Relaxed structures from a DFT study of a 4-layer stack of WS2 in AbA CaC AbA BaB stacking; sites lettered from the bottom, anions in capitals

They can include metastable forms, forms that only their symmetry keeps from distorting, and reference structures, such as a clean host or a free molecule. Many lattices were held, and may come from another functional.

A free-standing sheet (8 S and 4 W atoms), relaxed in r2SCAN+rVV10:
12
Lattice="2.7482 -1.5867 0 2.7482 1.5867 0 0 0 37" pbc="T T F"
S 0 0 7.549
W 1.832 0 9.114
S 0 0 10.679
S 3.664 0 13.808
W 0 0 15.373
S 3.664 0 16.938
S 0 0 20.059
W 1.832 0 21.623
S 0 0 23.189
S 1.832 0 26.324
W 0 0 27.89
S 1.832 0 29.454

A free-standing sheet (8 S and 4 W atoms), relaxed in rev-vdW-DF2:
12
Lattice="2.7455 -1.5851 0 2.7455 1.5851 0 0 0 37" pbc="T T F"
S 0 0 7.605
W 1.83 0 9.184
S 0 0 10.763
S 3.661 0 13.815
W 0 0 15.394
S 3.661 0 16.974
S 0 0 20.024
W 1.83 0 21.603
S 0 0 23.183
S 1.83 0 26.239
W 0 0 27.819
S 1.83 0 29.398

A free-standing sheet (8 S and 4 W atoms), relaxed in optB86b-vdW:
12
Lattice="2.7439 -1.5842 0 2.7439 1.5842 0 0 0 37" pbc="T T F"
S 0 0 7.58
W 1.829 0 9.16
S 0 0 10.739
S 3.659 0 13.806
W 0 0 15.386
S 3.659 0 16.966
S 0 0 20.03
W 1.829 0 21.61
S 0 0 23.19
S 1.829 0 26.264
W 0 0 27.844
S 1.829 0 29.423

A free-standing sheet (8 S and 4 W atoms), relaxed in LDA:
12
Lattice="2.7114 -1.5654 0 2.7114 1.5654 0 0 0 37" pbc="T T F"
S 0 0 7.827
W 1.808 0 9.391
S 0 0 10.957
S 3.615 0 13.896
W 0 0 15.462
S 3.615 0 17.028
S 0 0 19.97
W 1.808 0 21.535
S 0 0 23.102
S 1.808 0 26.045
W 0 0 27.612
S 1.808 0 29.176
